Relaxed structures from a DFT study of the reaction SiH2* → Si* + H2(g) (elimination from an adsorbed fragment; the group's H leaves with one of its own H atoms) bridging neighbouring atoms of two dimers in one row (Ge and Ge) on otherwise H-covered Si(001)-2×1, with its top layer of Ge

They can include metastable forms and reference structures, such as a clean host or a free molecule. Learned potentials proposed many of the starting structures, and made any amorphous part.

A slab (Ge16H48Si97), relaxed in r2SCAN+rVV10 with the first 64 atoms held:
161
Lattice="15.3748 0 0 0 15.3748 0 0 0 27.5" pbc="T T F"
H 1.922 0.789 6
H 5.766 0.789 6
H 9.609 0.789 6
H 13.453 0.789 6
H 1.922 3.055 6
H 5.766 3.055 6
H 9.609 3.055 6
H 13.453 3.055 6
H 1.922 4.633 6
H 5.766 4.633 6
H 9.609 4.633 6
H 13.453 4.633 6
H 1.922 6.899 6
H 5.766 6.899 6
H 9.609 6.899 6
H 13.453 6.899 6
H 1.922 8.476 6
H 5.766 8.476 6
H 9.609 8.476 6
H 13.453 8.476 6
H 1.922 10.742 6
H 5.766 10.742 6
H 9.609 10.742 6
H 13.453 10.742 6
H 1.922 12.32 6
H 5.766 12.32 6
H 9.609 12.32 6
H 13.453 12.32 6
H 1.922 14.586 6
H 5.766 14.586 6
H 9.609 14.586 6
H 13.453 14.586 6
Si 1.922 1.922 6.968
Si 5.766 1.922 6.968
Si 9.609 1.922 6.968
Si 13.453 1.922 6.968
Si 1.922 5.766 6.968
Si 5.766 5.766 6.968
Si 9.609 5.766 6.968
Si 13.453 5.766 6.968
Si 1.922 9.609 6.968
Si 5.766 9.609 6.968
Si 9.609 9.609 6.968
Si 13.453 9.609 6.968
Si 1.922 13.453 6.968
Si 5.766 13.453 6.968
Si 9.609 13.453 6.968
Si 13.453 13.453 6.968
Si 0 1.922 8.327
Si 3.844 1.922 8.327
Si 7.687 1.922 8.327
Si 11.531 1.922 8.327
Si 0 5.766 8.327
Si 3.844 5.766 8.327
Si 7.687 5.766 8.327
Si 11.531 5.766 8.327
Si 0 9.609 8.327
Si 3.844 9.609 8.327
Si 7.687 9.609 8.327
Si 11.531 9.609 8.327
Si 0 13.453 8.327
Si 3.844 13.453 8.327
Si 7.687 13.453 8.327
Si 11.531 13.453 8.327
Si 15.337 -0.001 9.687
Si 3.874 3.847 9.692
Si 7.655 3.846 9.692
Si 15.337 3.845 9.687
Si 11.541 3.85 9.7
Si 3.87 7.681 9.676
Si 7.66 7.683 9.677
Si 11.582 7.674 9.667
Si 15.353 7.685 9.682
Si 3.87 11.538 9.676
Si 7.659 11.535 9.677
Si 11.582 11.545 9.667
Si 15.353 11.533 9.682
Si 3.874 15.372 9.692
Si 7.655 15.373 9.692
Si 11.541 15.368 9.7
Si 9.631 7.65 10.925
Si 9.631 11.568 10.925
Si 1.916 0 10.967
Si 1.916 3.843 10.967
Si 9.587 3.862 11.006
Si 1.927 7.687 10.967
Si 1.927 11.531 10.967
Si 9.588 15.357 11.005
Si 13.441 3.846 11.127
Si 5.77 3.851 11.135
Si 5.759 7.673 11.1
Si 13.463 7.68 11.112
Si 5.759 11.545 11.1
Si 13.464 11.538 11.111
Si 5.77 15.368 11.135
Si 13.441 15.372 11.126
Si 9.717 9.609 12.136
Si 1.914 1.922 12.288
Si 9.595 1.922 12.302
Si 1.912 5.765 12.286
Si 9.57 5.797 12.345
Si 1.949 9.609 12.286
Si 9.57 13.422 12.345
Si 1.912 13.453 12.286
Si 5.762 1.922 12.527
Si 13.44 1.922 12.525
Si 5.767 5.78 12.545
Si 13.438 5.771 12.529
Si 5.762 9.609 12.45
Si 13.489 9.609 12.492
Si 5.767 13.439 12.545
Si 13.438 13.448 12.529
Si 7.868 9.609 13.479
Si 11.463 9.609 13.696
Si 0.09 1.922 13.763
Si 3.737 1.922 13.764
Si 7.775 1.922 13.78
Si 11.42 1.922 13.776
Si 0.091 5.768 13.766
Si 3.735 5.765 13.761
Si 11.416 5.78 13.789
Si 0.12 9.609 13.752
Si 3.777 9.609 13.764
Si 0.091 13.45 13.766
Si 11.416 13.439 13.789
Si 3.735 13.453 13.76
Si 7.75 5.835 13.875
Si 7.75 13.384 13.874
Ge 0.67 -0.001 15.039
Ge 3.16 -0.001 15.039
Ge 0.669 3.844 15.039
Ge 3.159 3.844 15.039
Ge 0.684 7.691 15.035
Ge 3.175 7.689 15.036
Ge 10.846 7.74 15.017
Ge 0.684 11.527 15.036
Ge 3.175 11.529 15.037
Ge 10.846 11.479 15.017
Ge 10.842 3.848 15.054
Ge 8.348 3.852 15.071
Ge 8.353 7.876 15.051
Ge 8.353 11.342 15.05
Ge 8.348 15.366 15.071
Ge 10.842 15.37 15.054
H 11.425 7.793 16.439
H 11.425 11.427 16.439
H 0.104 -0.001 16.466
H 7.807 0.043 16.508
H 11.411 0.002 16.481
H 0.104 3.843 16.466
H 3.726 3.846 16.466
H 7.807 3.8 16.507
H 11.411 3.842 16.48
H 0.117 7.703 16.462
H 3.738 7.683 16.465
H 6.057 9.61 16.504
H 0.117 11.514 16.462
H 3.738 11.537 16.465
H 3.727 15.373 16.466
Si 7.547 9.609 16.569
H 7.953 9.609 18.004

A slab (Ge16H46Si97), relaxed in r2SCAN+rVV10 with the first 64 atoms held:
159
Lattice="15.3748 0 0 0 15.3748 0 0 0 27.5" pbc="T T F"
H 1.922 0.789 6
H 5.766 0.789 6
H 9.609 0.789 6
H 13.453 0.789 6
H 1.922 3.055 6
H 5.766 3.055 6
H 9.609 3.055 6
H 13.453 3.055 6
H 1.922 4.633 6
H 5.766 4.633 6
H 9.609 4.633 6
H 13.453 4.633 6
H 1.922 6.899 6
H 5.766 6.899 6
H 9.609 6.899 6
H 13.453 6.899 6
H 1.922 8.476 6
H 5.766 8.476 6
H 9.609 8.476 6
H 13.453 8.476 6
H 1.922 10.742 6
H 5.766 10.742 6
H 9.609 10.742 6
H 13.453 10.742 6
H 1.922 12.32 6
H 5.766 12.32 6
H 9.609 12.32 6
H 13.453 12.32 6
H 1.922 14.586 6
H 5.766 14.586 6
H 9.609 14.586 6
H 13.453 14.586 6
Si 1.922 1.922 6.968
Si 5.766 1.922 6.968
Si 9.609 1.922 6.968
Si 13.453 1.922 6.968
Si 1.922 5.766 6.968
Si 5.766 5.766 6.968
Si 9.609 5.766 6.968
Si 13.453 5.766 6.968
Si 1.922 9.609 6.968
Si 5.766 9.609 6.968
Si 9.609 9.609 6.968
Si 13.453 9.609 6.968
Si 1.922 13.453 6.968
Si 5.766 13.453 6.968
Si 9.609 13.453 6.968
Si 13.453 13.453 6.968
Si 0 1.922 8.327
Si 3.844 1.922 8.327
Si 7.687 1.922 8.327
Si 11.531 1.922 8.327
Si 0 5.766 8.327
Si 3.844 5.766 8.327
Si 7.687 5.766 8.327
Si 11.531 5.766 8.327
Si 0 9.609 8.327
Si 3.844 9.609 8.327
Si 7.687 9.609 8.327
Si 11.531 9.609 8.327
Si 0 13.453 8.327
Si 3.844 13.453 8.327
Si 7.687 13.453 8.327
Si 11.531 13.453 8.327
Si 15.346 0 9.684
Si 3.881 3.847 9.691
Si 7.66 3.846 9.69
Si 11.551 3.848 9.695
Si 15.346 3.843 9.684
Si 3.858 7.679 9.669
Si 7.662 7.686 9.68
Si 11.563 7.685 9.683
Si 15.35 7.685 9.679
Si 3.859 11.54 9.669
Si 7.662 11.532 9.68
Si 11.563 11.533 9.683
Si 15.35 11.534 9.679
Si 3.88 15.372 9.692
Si 7.66 15.373 9.69
Si 11.551 15.37 9.695
Si 1.924 0.001 10.967
Si 1.924 3.843 10.967
Si 9.598 3.859 10.994
Si 1.922 7.687 10.966
Si 9.613 7.682 10.969
Si 1.921 11.532 10.967
Si 9.613 11.537 10.969
Si 9.599 15.36 10.994
Si 13.454 0.002 11.118
Si 13.453 3.842 11.118
Si 5.777 3.852 11.136
Si 5.749 7.664 11.079
Si 13.462 7.681 11.108
Si 13.462 11.538 11.108
Si 5.749 11.555 11.079
Si 5.777 15.366 11.136
Si 1.923 1.922 12.287
Si 9.604 1.922 12.296
Si 1.923 5.765 12.285
Si 9.591 5.79 12.33
Si 1.945 9.609 12.284
Si 9.68 9.609 12.274
Si 9.591 13.429 12.33
Si 1.923 13.453 12.286
Si 5.72 9.609 12.399
Si 5.77 1.922 12.526
Si 13.451 1.922 12.52
Si 5.775 5.785 12.541
Si 13.458 5.764 12.515
Si 13.5 9.609 12.486
Si 5.775 13.433 12.541
Si 13.458 13.455 12.515
Si 7.737 9.609 13.572
Si 11.502 9.609 13.733
Si 0.098 1.922 13.761
Si 3.746 1.922 13.763
Si 7.786 1.923 13.777
Si 11.43 1.922 13.768
Si 0.102 5.767 13.762
Si 3.745 5.768 13.761
Si 7.775 5.843 13.846
Si 11.443 5.766 13.768
Si 0.123 9.61 13.751
Si 3.776 9.61 13.756
Si 7.775 13.377 13.845
Si 0.102 13.452 13.763
Si 3.745 13.451 13.762
Si 11.443 13.454 13.768
Ge 0.679 0 15.038
Ge 3.169 -0.001 15.038
Ge 0.677 3.844 15.037
Ge 3.168 3.845 15.037
Ge 10.854 3.847 15.045
Ge 0.691 7.691 15.032
Ge 3.182 7.693 15.033
Ge 10.918 7.712 15.023
Ge 0.691 11.528 15.033
Ge 3.183 11.526 15.034
Ge 10.918 11.506 15.022
Ge 10.853 15.373 15.045
Ge 8.36 3.861 15.057
Ge 8.423 7.789 15.148
Ge 8.423 11.43 15.147
Ge 8.359 15.359 15.057
Si 7.013 9.61 15.882
H 11.497 7.733 16.445
H 11.497 11.486 16.445
H 0.112 0 16.465
H 3.735 0 16.465
H 7.818 0.024 16.494
H 11.424 0.001 16.47
H 0.11 3.844 16.463
H 3.734 3.845 16.465
H 7.819 3.821 16.495
H 11.425 3.845 16.469
H 0.123 7.7 16.458
H 3.743 7.694 16.461
H 0.122 11.519 16.459
H 3.743 11.527 16.462
